Relaxed surfaces of HS4Cd4Cl (P21/m)

Miller indices refer to the conventional cell with roughly a = 4.1 Å, b = 4.1 Å, c = 28.4 Å, beta = 90.2°. A slab's termination, or an adsorbate's site, needn't be the most stable one. Unless it was free, the lattice is the bulk crystal's, which may come from another functional.

A (001) slab (8 Cd, 2 Cl, 2 H and 8 S atoms), relaxed in r2SCAN+rVV10:
20
Lattice="4.1555 0 0 0 4.1456 0 0 0 40.0757" pbc="T T F"
Cl 3.401 3.109 7.144
Cd 1.324 3.109 8.546
S 1.324 1.036 9.989
Cd 3.402 1.036 11.441
S 3.402 3.109 12.9
Cd 1.325 3.109 14.353
S 1.318 1.036 15.813
Cd 3.389 1.036 17.265
S 3.531 3.109 18.74
H 2.243 3.109 19.14
H 3.046 1.036 20.936
S 1.758 1.036 21.335
Cd 1.899 3.109 22.81
S 3.971 3.109 24.262
Cd 3.964 1.036 25.722
S 1.886 1.036 27.175
Cd 1.887 3.109 28.635
S 3.965 3.109 30.087
Cd 3.965 1.036 31.53
Cl 1.887 1.036 32.931

A (001) slab (16 Cd, 4 Cl, 4 H and 16 S atoms), relaxed in r2SCAN+rVV10 with the first 22 atoms held:
40
Lattice="4.1555 0 0 0 4.1456 0 0 0 67.7144" pbc="T T F"
Cl 1.322 1.036 19.143
Cl 3.4 3.109 21.009
Cd 1.322 3.109 22.382
S 1.324 1.036 23.822
Cd 3.401 1.036 25.272
S 3.402 3.109 26.728
Cd 1.325 3.109 28.179
S 1.317 1.036 29.637
Cd 3.389 1.036 31.088
S 3.528 3.109 32.56
H 2.243 3.109 32.962
H 3.046 1.036 34.752
S 1.761 1.036 35.154
Cd 1.9 3.109 36.627
S 3.972 3.109 38.077
Cd 3.964 1.036 39.535
S 1.887 1.036 40.986
Cd 1.888 3.109 42.443
S 3.965 3.109 43.892
Cd 3.967 1.036 45.332
Cl 1.889 1.036 46.705
Cl 3.967 3.109 48.572
H 2.376 1.036 7.076
S 1.127 1.036 7.58
Cd 1.347 3.109 9.053
S 3.413 3.109 10.507
Cd 3.397 1.036 11.967
S 1.321 1.036 13.419
Cd 1.322 3.109 14.877
S 3.4 3.109 16.328
Cd 3.4 1.036 17.769
Cd 1.889 3.109 49.945
S 1.889 1.036 51.386
Cd 3.967 1.036 52.837
S 3.968 3.109 54.295
Cd 1.892 3.109 55.747
S 1.876 1.036 57.207
Cd 3.942 1.036 58.661
S 0.007 3.109 60.135
H 2.913 3.109 60.638
